Relaxed surfaces of BaGeO3 (P212121)

Miller indices refer to the conventional cell with roughly a = 4.6 Å, b = 5.7 Å, c = 12.8 Å. A slab's termination, or an adsorbate's site, needn't be the most stable one. Unless it was free, the lattice is the bulk crystal's, which may come from another functional.

A (111) slab (12 Ba, 12 Ge and 36 O atoms), relaxed in r2SCAN with the first 22 atoms held:
60
Lattice="7.3671 0 0 2.9035 13.3683 0 0 0 26.2981" pbc="T T F"
O 3.319 12.396 11.367
O 7.917 10.003 11.464
O 7.039 3.704 11.886
Ge 4.818 12.018 12.131
O 4.9 10.24 12.417
O 6.468 6.564 12.491
Ba 8.314 12.764 12.488
O 4.022 3.008 12.579
O 2.818 8.417 12.966
Ge 7.121 5.076 13.054
Ba 3.625 5.899 13.135
Ba 1.574 2.087 13.437
O 5.471 12.998 13.384
Ba 7.461 8.692 13.72
Ge 3.878 9.533 13.734
O 6.218 1.461 13.939
Ge 5.158 2.814 13.861
O 1.253 5.003 13.903
O 5.913 4.41 14.225
O 3.123 11.087 14.251
O 7.782 11.427 14.834
O 5.014 9.034 14.931
O 2.862 0.309 8.325
O 3.364 4.867 8.478
O 7.528 11.211 8.834
Ba 0.445 0.591 9.118
O 6.895 3.271 9.149
O 1.621 7.406 9.088
Ge 6.917 12.84 9.22
Ge 2.636 6.044 9.48
Ba 6.438 6.667 9.728
O 5.657 9.126 9.695
Ba 4.261 2.937 9.819
O 5.263 0.413 9.945
Ge 6.791 10.281 10.203
Ge 8.034 3.575 10.398
Ba 3.014 9.183 10.393
O 1.439 5.15 10.579
O 3.878 6.618 10.612
O 1.73 2.225 10.664
O 6.046 11.96 10.728
O 4.158 2.816 15.435
Ge 9.297 11.058 15.614
O 7.188 7.325 16.027
O 9.278 9.329 16.02
O 1.39 1.993 16.107
O 3.849 5.679 16.118
Ba 5.602 11.62 16.151
Ge 2.972 1.969 16.744
Ge 4.564 4.239 16.688
Ba 8.395 5.207 16.676
Ba 6.379 1.113 16.785
O 2.697 12.089 16.758
O 3.759 0.515 17.114
Ge 7.997 8.471 17.107
Ba 4.375 7.988 17.165
O 6.122 3.902 17.262
O 6.756 9.613 17.548
O 3.288 3.422 17.717
O 1.766 7.521 18.016

A (110) slab (12 Ba, 12 Ge and 36 O atoms), relaxed in r2SCAN with the first 20 atoms held:
60
Lattice="7.3671 0 0 0 12.8744 0 0 0 25.8105" pbc="T T F"
O 6.468 8.699 11.541
O 2.818 10.612 11.5
O 7.039 5.783 11.73
Ge 3.878 11.894 11.939
O 3.123 0.655 12.018
Ba 0.094 11.08 12.152
Ba 3.625 8.232 12.341
O 0.415 1.139 12.489
Ge 7.121 7.418 12.484
O 4.022 5.298 12.584
O 5.014 11.735 13.227
Ge 1.914 0.981 13.326
O 1.253 7.576 13.322
Ba 5.411 1.795 13.469
Ba 1.574 4.642 13.658
O 5.913 7.092 13.792
Ge 5.158 5.457 13.872
O 1.996 12.22 14.081
O 2.568 2.262 14.269
O 6.218 4.175 14.311
O 3.729 6.313 8.126
O 5.401 10.506 8.059
O 1.467 8.472 8.161
O 5.853 0.566 8.378
Ba 6.188 7.96 8.566
Ba 2.73 10.701 8.763
Ge 2.696 7.473 8.877
Ge 6.147 11.76 8.89
O 2.993 0.904 8.95
O 6.865 5.375 9.046
Ge 4.562 1.046 9.57
O 0.336 11.691 9.6
O 3.829 8.52 9.744
Ba 0.719 1.71 9.879
Ba 4.339 4.703 10.021
Ge 0.685 5.357 10.28
O 1.903 6.659 10.32
O 4.928 12.238 10.42
O 5.274 2.291 10.503
O 1.59 3.945 10.723
O 0.078 10.382 15.087
O 3.761 8.728 15.308
O 4.108 5.801 15.391
O 7.133 0.222 15.49
Ge 0.983 11.794 15.531
Ba 4.697 11.14 15.789
Ba 0.95 8.148 15.932
O 5.207 2.083 16.067
O 1.332 5.253 16.211
Ge 4.474 7.483 16.24
O 2.17 11.812 16.764
Ge 6.34 1.036 16.934
Ge 2.889 5.323 16.921
O 6.042 7.341 16.86
Ba 6.306 4.264 17.048
Ba 2.847 1.523 17.244
O 3.183 7.003 17.433
O 0.202 2.034 17.65
O 5.307 12.75 17.684
O 3.635 4.068 17.752

A (122) slab (20 Ba, 20 Ge and 60 O atoms), relaxed in r2SCAN with the first 40 atoms held:
100
Lattice="10.8833 0 0 -3.0216 13.7661 0 0 0 28.4626" pbc="T T F"
Ge 5.799 2.333 12.116
Ge 8.111 4.4 12.194
Ge 5.231 9.149 12.294
O 6.654 0.863 12.378
O 1.781 11.353 12.458
O 4.492 10.74 12.709
Ba 9.441 1.199 12.81
Ba -0.781 11.916 12.822
O 7.154 12.419 12.814
O 1.223 1.885 12.851
O 6.538 3.8 12.858
O 4.353 2.27 13.202
Ba 8.542 7.896 13.302
O 0.445 7.358 13.404
O 9.249 4.093 13.453
Ba 0.928 4.756 13.553
Ge 2.919 10.749 13.605
O 5.877 8.437 13.725
O 2.747 8.958 13.717
O 3.876 5.128 13.892
Ge 1.869 1.47 14.395
Ge 4.18 3.537 14.473
Ge 1.3 8.286 14.573
O 2.724 0 14.657
O -2.15 10.49 14.737
O 0.561 9.877 14.988
Ba 5.51 0.336 15.089
O 8.175 1.022 15.13
O 2.607 2.937 15.138
Ba 6.171 11.054 15.101
O 3.224 11.556 15.093
O 0.422 1.407 15.481
Ba 4.611 7.033 15.581
O 5.318 3.231 15.732
O 7.397 6.495 15.683
Ba 7.881 3.894 15.832
Ge -1.012 9.886 15.884
O 1.946 7.574 16.004
O -1.184 8.095 15.996
O -0.055 4.265 16.171
Ba 9.89 0.327 8.308
O 9.368 3.017 8.278
O -1.608 13.505 8.293
Ba 8.995 6.234 9.037
O -0.476 10.725 8.971
O 2.196 4.084 9.073
O 8.389 8.619 9.083
O 0.575 6.729 9.258
Ge -0.929 12.389 9.369
Ge 9.81 3.043 9.924
Ge 1.292 5.268 9.894
Ge -1.687 9.797 9.974
O 5.708 12.537 10.246
O -2.433 11.54 10.347
O -0.274 1.555 10.358
Ba 2.479 1.966 10.422
O 0.188 13.071 10.5
O 5.077 2.693 10.608
O -0.245 4.481 10.579
Ba 3.046 12.78 10.767
O 8.335 3.125 10.962
Ba 1.57 8.344 11.136
O 4.297 8.164 11.245
Ge 6.795 11.672 11.288
Ba 4.699 5.562 11.364
O 2.147 5.737 11.367
O 7.833 5.964 11.515
O -0.969 9.391 11.492
O 6.657 9.906 11.452
Ge 8.781 0.662 16.703
Ge 0.267 2.675 16.788
Ge 8.245 7.421 16.869
O 4.766 9.645 16.948
O 6.572 12.965 17.128
O 7.415 8.952 17.227
Ba -1.301 13.27 17.166
O -0.617 10.785 17.292
O 9.507 2.133 17.37
O 4.29 0.14 17.451
O 3.349 5.535 17.52
Ba 2.283 10.024 17.525
O 7.2 0.734 17.75
Ba 0.685 6.254 17.734
O 1.486 2.277 17.932
Ba 3.971 3.166 18.15
O 8.8 6.522 18.236
Ge 5.87 9.048 18.152
O 5.474 7.298 18.355
Ge 2.575 13.688 18.534
O 7.056 3.516 18.767
Ge 3.842 6.539 18.891
O 3.092 12.135 18.991
O 2.623 7.756 19.052
Ge 7.322 1.92 19.319
O 6.061 9.923 19.597
Ba 5.614 12.354 19.623
O 5.633 1.27 19.682
Ba 6.986 5.75 19.935
O 4.495 5.417 20.044
O 8.468 1.163 20.285

A (120) slab (20 Ba, 20 Ge and 60 O atoms), relaxed in r2SCAN with the first 40 atoms held:
100
Lattice="10.8833 0 0 0 12.8744 0 0 0 29.3246" pbc="T T F"
Ba 8.542 11.08 12.488
O 2.747 12.22 12.501
Ge 8.111 7.418 12.689
O 5.877 11.735 12.693
O 0.445 10.612 12.774
O 8.734 1.139 12.912
O 3.224 2.262 12.867
Ba 6.171 1.795 13.053
Ge 5.799 5.457 13.349
O 0.561 0.655 13.364
O 6.538 7.092 13.524
Ge 1.3 11.894 13.539
Ba 0.928 8.232 13.835
O 9.249 7.576 13.976
O 3.876 8.699 14.02
O 6.654 4.175 14.114
Ge 9.871 0.981 14.198
O 1.223 5.298 14.195
Ba 9.441 4.642 14.399
O 4.353 5.783 14.387
Ba 4.611 11.08 14.925
O 9.699 12.22 14.938
Ge 4.18 7.418 15.126
O 1.946 11.735 15.13
O 7.397 10.612 15.211
O 4.803 1.139 15.349
O 10.176 2.262 15.304
Ba 2.24 1.795 15.49
O 7.513 0.655 15.801
Ge 1.869 5.457 15.786
O 2.607 7.092 15.961
Ge 8.252 11.894 15.976
Ba 7.881 8.232 16.272
O 5.318 7.576 16.412
O 10.828 8.699 16.457
Ge 5.94 0.981 16.635
O 2.724 4.175 16.551
O 8.175 5.298 16.632
Ba 5.51 4.642 16.836
O 0.422 5.783 16.824
O 7.983 10.432 8.143
O 5.815 2.301 8.379
O 8.317 0.645 8.466
Ba 9.162 8.372 9.031
Ge 8.284 11.824 9.033
O 0.778 8.644 9.064
Ge 6.851 1.343 9.294
O 8.885 5.652 9.332
Ba 6.479 4.515 9.588
O 6.681 12.425 9.992
O 2.67 6.372 10.068
O 9.581 11.679 10.191
Ge 1.459 7.581 10.262
Ba 1.599 10.926 10.252
O 4.351 10.621 10.413
O 1.699 1.052 10.537
Ba 10.086 1.638 10.644
O 7.418 2.329 10.622
Ge 9.754 5.497 10.82
O 4.549 0.686 10.998
O 10.832 6.908 11.101
Ge 5.234 11.917 11.082
O 10.595 4.091 11.357
Ba 4.614 8.251 11.471
O 2.115 8.636 11.509
O 7.868 8.631 11.485
Ge 2.923 0.983 11.73
O 5.188 5.272 11.74
Ba 2.363 4.566 11.918
O 8.422 5.772 12.028
O 5.63 12.209 17.297
Ba 0.806 11.003 17.406
Ge 0.245 7.42 17.594
O 8.863 11.709 17.585
O 1.053 2.199 17.815
O 6.184 2.194 17.839
Ba 9.438 1.814 17.854
O 3.457 10.528 17.967
O 3.219 0.47 18.223
Ge 8.818 5.48 18.243
O 9.503 7.123 18.327
Ge 4.297 11.934 18.505
Ba 3.966 8.075 18.681
O 6.633 8.766 18.702
O 1.469 7.489 18.787
O 9.7 4.184 18.911
Ge 1.71 1.144 19.063
Ba 1.57 4.489 19.072
O 4.47 5.241 19.134
O 7.371 5.988 19.332
O 0.498 12.809 19.257
Ba 7.573 10.952 19.737
Ge 7.2 7.78 20.03
O 5.167 12.089 19.992
Ba 4.889 1.935 20.293
O 2.39 2.207 20.261
Ge 5.768 5.386 20.292
O 5.735 7.082 20.859
O 8.237 8.738 20.946
O 6.069 3.995 21.182

A (011) slab (8 Ba, 8 Ge and 24 O atoms), relaxed in r2SCAN with the first 12 atoms held:
40
Lattice="4.625 0 0 0 14.0938 0 0 0 25.6583" pbc="T T F"
Ge 1.507 9.202 10.909
O 3.408 4.78 11.593
Ba 1.278 12.613 11.747
O 1.13 1.164 11.835
Ba 1.035 5.879 12.45
O 1.217 9.745 12.52
O 3.53 12.515 13.138
Ba 3.347 2.287 13.208
O 3.442 7.002 13.823
Ba 3.59 9.647 13.911
O 1.095 3.387 14.065
Ge 3.819 13.059 14.749
O 3.514 9.82 7.951
Ba 3.383 0.119 8.311
O 3.415 4.863 8.633
Ba 3.617 7.343 8.858
O 1.11 0.85 8.977
Ge 3.82 10.622 9.414
O 3.457 12.283 9.809
O 0.946 10.521 9.852
Ge 3.112 4.003 10.059
O 3.67 2.248 10.165
O 1.359 3.602 10.212
Ge 0.824 1.933 10.322
O 1.215 7.588 10.334
O 3.285 9.453 10.735
O 0.972 12.807 14.923
O 3.528 0.579 15.324
Ge 3.136 6.233 15.337
O 3.672 4.564 15.446
O 1.357 5.918 15.493
Ge 0.8 4.164 15.599
O 1.144 9.977 15.849
O 3.259 11.739 15.806
Ge 1.508 11.639 16.244
O 3.422 7.316 16.682
Ba 1.304 0.823 16.8
O 1.103 3.304 17.025
Ba 1.07 8.047 17.348
O 1.202 12.44 17.707

A (133) slab (28 Ba, 28 Ge and 84 O atoms), relaxed in r2SCAN with the first 60 atoms held:
140
Lattice="14.0938 0 0 2.3333 14.8308 0 0 0 29.1068" pbc="T T F"
Ba 1.481 2.666 12.337
O 12.93 2.497 12.368
Ge 12.207 7.06 12.458
O 10.494 7.623 12.485
O 6.511 7.371 12.701
Ge 3.368 10.161 12.776
O 13.04 12.181 12.808
Ba 14.14 14.591 12.801
O 3.912 14.786 12.801
Ba 8.214 2.191 12.909
O 9.314 4.714 12.945
O 4.349 2.337 13.039
Ge 10.148 9.293 13.091
O 1.75 9.687 13.114
Ge 4.892 7.503 13.268
O 11.86 9.733 13.443
O 9.425 14.462 13.41
Ba 6.78 14.57 13.545
O 3.617 11.737 13.63
O 4.643 9.251 13.669
O 12.93 6.824 14.001
Ba 1.481 6.993 13.971
Ge 12.207 11.387 14.092
O 10.494 11.95 14.118
O 6.511 11.698 14.334
O 10.707 1.677 14.442
Ba 11.807 4.087 14.435
O 1.579 4.282 14.434
Ge 3.368 14.488 14.41
Ba 8.214 6.518 14.543
O 9.314 9.041 14.579
O 4.349 6.664 14.672
Ge 10.148 13.62 14.724
O 15.844 14.014 14.748
Ge 4.892 11.83 14.901
O 7.091 3.958 15.044
O 11.86 14.06 15.076
Ba 4.447 4.066 15.178
O 1.284 1.234 15.264
O 4.643 13.578 15.302
O 12.93 11.15 15.635
Ba 15.574 11.32 15.605
Ge 9.873 0.883 15.726
O 8.161 1.446 15.752
O 4.178 1.194 15.968
Ge 1.035 3.984 16.043
O 10.707 6.004 16.075
Ba 11.807 8.413 16.068
O 1.579 8.609 16.068
Ba 8.214 10.845 16.176
O 9.314 13.367 16.212
O 4.349 10.991 16.306
Ge 7.815 3.116 16.358
O 13.51 3.51 16.382
Ge 2.559 1.326 16.535
O 9.527 3.556 16.71
O 7.091 8.285 16.677
Ba 4.447 8.393 16.812
O 2.31 3.074 16.936
O 1.284 5.56 16.897
Ba 0.52 1.621 7.89
O 3.241 1.608 7.893
O 15.802 14.29 8.221
Ba 6.473 1.44 8.717
O 8.94 1.48 8.74
O 12.869 13.88 9.027
O 5.82 12.829 9.253
O 8.764 13.821 9.307
Ge 14.599 14.024 9.38
Ge 3.171 1.441 9.59
O 13.292 3.34 9.584
O 4.347 6.116 9.587
Ge 9.892 0.576 9.792
Ba 13.91 5.812 9.846
Ge 7.178 13.541 9.987
O 1.547 1.045 10.086
O 11.762 0.963 10.122
O 9.274 5.67 10.162
O 4.418 0.468 10.415
O 3.543 3.01 10.391
Ba 6.797 5.812 10.511
Ba 3.717 13.151 10.618
O 15.056 12.999 10.691
Ge 12.245 2.659 10.788
O 10.57 3.207 10.929
O 6.427 3.051 10.961
Ge 3.471 5.908 11.024
O 1.805 5.432 11.221
O 3.893 10.547 11.195
O 13.291 7.826 11.318
O 9.341 0.237 11.39
Ge 10.133 4.909 11.404
Ba 14.141 10.37 11.385
Ba 10.119 12.797 11.376
Ge 4.82 3.181 11.619
O 7.44 12.839 11.588
O 11.876 5.436 11.705
O 9.379 10.249 11.887
Ba 6.749 10.408 11.993
O 4.576 4.896 12.096
O 3.571 7.382 12.074
Ba 13.241 0.695 17.053
O 10.662 0.509 17.203
Ge 9.933 5.171 17.405
O 8.21 5.797 17.546
Ba 5.938 0.283 17.666
O 6.761 2.939 17.725
Ge 15.206 8.384 17.707
O 10.77 10.419 17.656
O 15.643 12.929 17.736
O 1.935 0.376 17.835
O 4.119 5.464 17.807
Ba 11.658 12.815 17.846
O 7.023 12.677 17.852
Ge 7.884 7.524 18.012
O 13.601 7.966 18.201
Ge 2.467 5.661 18.311
O 9.537 8.079 18.269
O 2.409 7.49 18.492
O 15.603 10.052 18.496
Ba 4.564 12.713 18.461
Ba 13.285 5.215 18.667
O 10.818 5.021 18.844
Ge 9.946 9.677 18.992
Ge 15.157 11.897 19.007
O 8.305 10.422 19.075
Ba 6.121 4.887 19.153
Ge 7.903 12.237 19.32
O 9.347 13.187 19.336
O 6.859 7.395 19.412
O 13.536 11.795 19.505
O 1.631 4.943 19.596
O 4.264 9.744 19.583
Ge 2.647 9.922 20.105
O 2.381 11.746 20.182
Ba 13.209 9.42 20.511
O 10.738 9.515 20.487
O 6.676 12.036 20.533
Ba 6.453 9.574 20.809
O 1.66 9.137 21.214

A (211) slab (20 Ba, 20 Ge and 60 O atoms), relaxed in r2SCAN with the first 39 atoms held:
100
Lattice="12.3664 0 0 -5.3183 13.0518 0 0 0 27.0965" pbc="T T F"
Ba 4.819 3.273 11.49
O 3.37 6.857 11.685
Ba 6.398 12.737 11.796
O 7.984 9.209 11.935
O 9.451 3.854 12.131
O 4.414 0.417 12.197
Ba 8.434 6.295 12.302
Ge 2.736 0.633 12.531
Ge 8.31 2.608 12.451
O 0.027 8.804 12.458
O 5.38 10.483 12.749
O 5.823 7.539 12.827
Ge 6.522 9.2 12.85
O 0.629 5.925 12.923
O 9.009 1.044 13.012
O 2.438 2.361 12.951
O 6.848 2.913 13.314
Ge -0.271 7.306 13.415
O -3.482 12.538 13.444
Ba -2.354 10.141 13.544
Ba -0.499 3.626 13.605
O -1.949 7.21 13.801
Ba 6.398 0.037 13.911
O 2.665 9.561 14.05
O 4.133 4.206 14.247
O 11.462 0.769 14.313
Ba 3.116 6.648 14.418
Ge 9.784 0.986 14.647
Ge 2.991 2.96 14.567
O 7.076 9.157 14.573
O 0.505 7.891 14.942
O 0.062 10.835 14.865
O 7.677 6.277 15.039
Ge 1.204 9.553 14.965
O 3.69 1.396 15.128
O 9.486 2.713 15.067
O 1.53 3.265 15.43
Ge 6.777 7.659 15.53
O 3.566 12.89 15.559
O 9.208 7.593 8.115
O 7.711 3.466 8.183
O -2.522 12.292 8.38
Ba 6.976 5.987 8.478
O 7.462 0.514 8.712
O 0.958 1.69 8.695
O -0.843 5.541 8.733
Ge 6.87 2.191 8.895
Ge 1.443 0.017 9.029
Ge -2.165 6.58 9.121
O 5.211 2.12 9.212
Ba -3.741 9.754 9.424
Ba 10.238 3.26 9.471
O 7.285 11.966 9.505
Ba -0.344 12.486 9.693
O 8.973 5.572 9.887
O 0.991 8.836 9.872
O 5.374 8.214 10.05
O 9.971 0.493 10.142
O 2.5 3.756 10.178
Ge 8.308 0.275 10.307
Ge 1.359 2.504 10.264
Ba 1.274 6.045 10.253
O -1.58 7.564 10.563
Ge -0.484 8.966 10.729
O -1.494 10.369 10.718
O 1.988 0.82 10.83
O 7.684 1.999 10.787
O 5.949 5.53 10.843
O -0.102 2.811 11.12
Ge 5.062 6.99 11.227
O 2.116 12.124 11.168
Ba 3.094 9.646 11.369
Ba 4.599 10.441 15.675
Ba 6.547 3.857 15.824
O 5.092 7.659 15.787
O -2.708 10.057 16.094
Ba 0.85 0.566 16.184
Ge 8.002 9.95 16.409
O -1.191 4.55 16.512
Ba -2.154 6.912 16.471
O 5.993 1.072 16.622
O 1.787 9.512 16.723
O 6.986 11.246 16.686
Ge 10.133 3.167 16.772
Ge 4.298 1.503 16.864
O 7.664 8.327 16.979
O 4.033 3.183 17.238
O 1.872 6.551 17.22
O 11.019 1.748 17.265
O 8.586 3.357 17.547
O 3.266 0.334 17.634
Ba -0.788 11.157 17.552
Ba 1.59 4.179 17.719
Ge 1.209 8.025 17.769
O -0.48 8.284 17.895
Ba 8.295 0.647 17.973
O 4.001 10.995 18.119
Ge 2.479 10.381 18.511
O 1.357 11.621 18.847
O 2.136 8.767 19.13

A (210) slab (20 Ba, 20 Ge and 60 O atoms), relaxed in r2SCAN with the first 40 atoms held:
100
Lattice="12.3664 0 0 0 12.8744 0 0 0 27.0762" pbc="T T F"
O 5.118 1.139 11.557
O 11.266 4.175 11.666
O 10.664 7.092 11.679
Ba 4.668 11.08 11.673
O 4.093 5.783 11.836
Ba 10.137 1.795 11.961
Ge 4.793 7.418 12.132
O 3.651 8.699 12.243
O 9.732 11.735 12.189
Ge 10.366 5.457 12.377
Ge 8.054 11.894 12.554
O 2.403 2.262 12.689
O 8.688 5.298 12.742
Ge 1.261 0.981 12.8
Ba 8.283 8.232 12.971
O 1.961 12.22 13.096
O 7.756 0.655 13.252
Ba 1.386 4.642 13.259
O 7.155 10.612 13.266
O 0.936 7.576 13.375
O 12.166 1.139 13.701
O 5.947 4.175 13.81
O 5.346 7.092 13.824
Ba 11.716 11.08 13.818
O 11.141 5.783 13.98
Ba 4.819 1.795 14.105
Ge 11.841 7.418 14.276
O 4.414 11.735 14.334
O 10.699 8.699 14.388
Ge 5.048 5.457 14.522
Ge 2.736 11.894 14.699
O 9.451 2.262 14.833
Ge 8.31 0.981 14.945
O 3.37 5.298 14.887
Ba 2.965 8.232 15.115
O 9.009 12.22 15.24
O 2.438 0.655 15.397
Ba 8.434 4.642 15.403
O 1.837 10.612 15.411
O 7.984 7.576 15.52
O 8.195 11.421 8.119
O 0.809 2.386 8.768
O 0.325 12.276 8.828
Ba 6.418 8.172 8.908
O 6.108 0.565 8.995
Ge 6.795 11.789 8.964
O 11.573 7.415 9.141
Ba 11.889 4.737 9.159
Ge 12.225 1.071 9.256
O 5.692 10.523 9.276
O 3.927 7.118 9.44
O 10.564 1.127 9.534
O 4.431 4.169 9.614
O 9.181 5.807 9.643
Ba 10.208 10.999 9.583
Ba 3.283 1.918 9.833
Ge 10.024 7.303 9.939
O 8.982 8.703 10.012
Ge 3.515 5.56 10.097
O 2.872 11.97 10.12
Ge 1.21 11.797 10.347
O 1.777 5.335 10.359
Ge 6.59 1.111 10.661
Ba 1.327 8.049 10.749
O 7.734 2.351 10.774
O 7.316 12.279 10.891
Ba 6.873 4.73 11.016
O 0.662 0.595 11.068
O 0.316 10.521 11.06
O 6.31 7.603 11.314
O 6.793 1.166 15.762
O 0.42 4.084 16.016
O 0.073 7.032 16.008
Ba 6.229 11.167 16.06
O 5.786 5.842 16.185
Ba 11.775 1.612 16.327
O 5.368 8.788 16.302
Ge 6.512 7.549 16.415
Ge 11.892 5.36 16.729
O 11.325 11.772 16.717
O 10.23 5.533 16.956
Ge 9.587 11.997 16.979
Ge 3.078 0.866 17.137
O 4.12 2.266 17.064
Ba 9.819 8.356 17.243
O 3.922 12.244 17.433
Ba 2.894 4.562 17.493
O 2.538 7.564 17.542
O 8.671 10.606 17.463
O 9.176 0.681 17.636
O 7.41 4.085 17.8
Ge 0.877 7.508 17.82
O 1.529 0.977 17.935
Ba 1.213 11.174 17.917
Ge 6.307 5.352 18.112
O 6.994 7.003 18.081
Ba 6.684 1.735 18.169
O 0.411 5.839 18.248
O 12.293 8.824 18.308
O 4.907 4.984 18.957

A (100) slab (12 Ba, 12 Ge and 36 O atoms), relaxed in r2SCAN:
60
Lattice="5.7345 0 0 0 12.8744 0 0 0 28.0631" pbc="T T F"
O 3.964 5.726 8.276
Ba 4.587 10.963 8.338
Ba 1.375 4.996 8.423
O 3.596 8.715 8.404
O 1.89 2.378 8.466
O 1.706 12.226 8.464
O 0.539 7.473 8.583
O 5.029 0.826 8.654
Ge 0.978 0.994 8.747
Ge 4.549 7.305 8.703
Ge 1.737 11.686 10.217
Ba 3.787 2.278 10.488
O 0.405 10.653 10.495
O 4.335 7.177 10.571
O 3.271 11.057 10.561
O 1.44 0.576 10.656
O 2.513 4.824 10.745
Ba 1.852 8.356 10.669
O 5.385 4.359 10.769
Ge 4.091 5.481 10.992
Ge 1.122 0.972 12.483
O 5.154 1.116 12.607
O 2.206 2.256 12.798
O 4.025 5.783 12.816
Ba 4.649 11.052 12.803
O 0.566 7.543 12.949
Ba 1.15 4.7 13.031
O 1.678 12.218 12.965
O 3.506 8.71 13.076
Ge 4.613 7.413 13.283
Ge 1.746 11.899 14.78
Ba 4.017 1.738 15.032
O 0.638 10.602 14.987
O 4.546 7.094 15.098
O 3.434 11.768 15.114
O 1.158 0.654 15.247
O 5.073 4.181 15.265
Ba 1.782 8.26 15.26
O 2.287 5.322 15.456
Ge 3.989 5.465 15.58
Ge 1.224 0.956 17.072
O 5.381 1.614 17.318
O 2.518 2.079 17.294
O 4.308 5.861 17.407
Ba 4.719 10.956 17.394
O 0.404 8.255 17.502
O 1.468 12.134 17.492
Ba 0.92 4.159 17.575
O 3.272 8.659 17.568
Ge 4.604 7.626 17.846
Ge 3.845 5.443 19.316
O 2.161 5.611 19.409
Ge 1.682 12.007 19.36
O 3.407 11.838 19.48
Ba 4.242 1.441 19.64
O 4.757 4.059 19.597
O 4.573 7.085 19.599
Ba 1.72 8.349 19.725
O 0.729 10.597 19.659
O 1.097 0.711 19.787

A (121) slab (20 Ba, 20 Ge and 60 O atoms), relaxed in r2SCAN with the first 39 atoms held:
100
Lattice="10.8833 0 0 3.9309 13.103 0 0 0 28.7054" pbc="T T F"
Ge 5.799 3.906 12.295
Ge 13.802 12.453 12.297
Ba 8.542 9.591 12.495
O 11.328 9.079 12.689
O 13.63 10.709 12.719
O 6.654 2.505 12.808
O 6.538 5.48 12.771
O 5.877 10.197 12.818
O 1.223 3.593 13.097
Ba 9.441 2.911 13.176
O 9.249 5.872 13.305
Ba 11.812 6.543 13.289
O 4.353 4.033 13.376
O 8.734 12.395 13.457
O 10.176 0.404 13.622
O 3.876 6.967 13.558
Ge 12.183 10.196 13.679
Ba 6.171 13.013 13.717
O 11.444 11.835 13.811
Ge 4.18 5.502 14.406
Ge 1.869 3.453 14.69
Ge 9.871 12 14.692
Ba 4.611 9.138 14.89
O 7.397 8.625 15.083
O 9.699 10.256 15.114
O 2.724 2.051 15.203
O 2.607 5.027 15.165
O 12.829 9.744 15.212
O 8.175 3.14 15.491
Ba 5.51 2.457 15.57
O 5.318 5.419 15.699
Ba 7.881 6.09 15.683
O 11.305 3.58 15.77
O 4.803 11.942 15.852
O 10.828 6.514 15.952
O 10.176 13.054 16.017
Ge 8.252 9.743 16.073
Ba 13.123 12.56 16.112
O 7.513 11.382 16.206
O 8.216 9.703 8.122
O 9.448 4.72 8.353
Ba 9.01 7.271 8.496
O 11.457 7.701 8.81
O 1.809 0.791 8.981
O 8.413 12.667 8.973
Ba 10.289 0.732 9.101
O 2.67 5.431 9.218
Ge 8.467 10.9 9.261
Ge 12.294 6.479 9.729
Ge 9.872 4.308 9.94
Ge 6.923 13.101 9.899
O 4.343 9.526 10.316
Ba 12.4 9.69 10.311
O 6.761 11.264 10.293
O 10.514 2.752 10.388
O 9.713 10.71 10.45
O 11.027 5.51 10.635
Ba 2.467 3.31 10.697
O 5.081 4.055 10.75
Ba 4.62 6.827 10.843
O 8.445 4.457 11.042
O 7.922 7.355 11.043
O 12.689 12.862 11.024
O 13.022 7.36 11.079
O 3.445 0.833 11.333
Ge 5.246 10.618 11.254
Ba 6.117 0.333 11.418
O 4.503 12.278 11.384
Ge 8.122 5.925 12
Ge 11.167 5.061 16.836
Ge 8.805 3.046 17.094
O 3.388 8.241 17.147
Ge 5.888 11.508 17.145
Ba 11.592 8.738 17.217
O 9.53 4.603 17.515
O 8.854 9.323 17.648
O 5.706 9.811 17.625
Ba 1.721 1.973 17.747
O 9.606 1.671 17.765
O 4.352 2.413 17.937
O 1.524 4.872 18.011
O 7.214 3.277 18.099
Ba 3.984 5.918 18.099
O 11.652 11.405 18.125
Ba 9.209 12.281 18.313
O 6.407 12.687 18.303
O 3.598 11.089 18.374
O 7.119 6.192 18.529
Ge 3.9 9.26 18.492
Ge 5.635 2.618 19.05
Ge 12.911 11.092 19.321
Ge 7.33 4.735 19.397
O 13.073 9.319 19.427
Ba 7.134 8.529 19.455
O 4.762 8.197 19.576
O 6.192 1.212 19.831
O 5.603 4.203 19.828
Ba 8.71 1.502 20.382
O 8.425 4.166 20.533
O 12.881 12.188 20.623
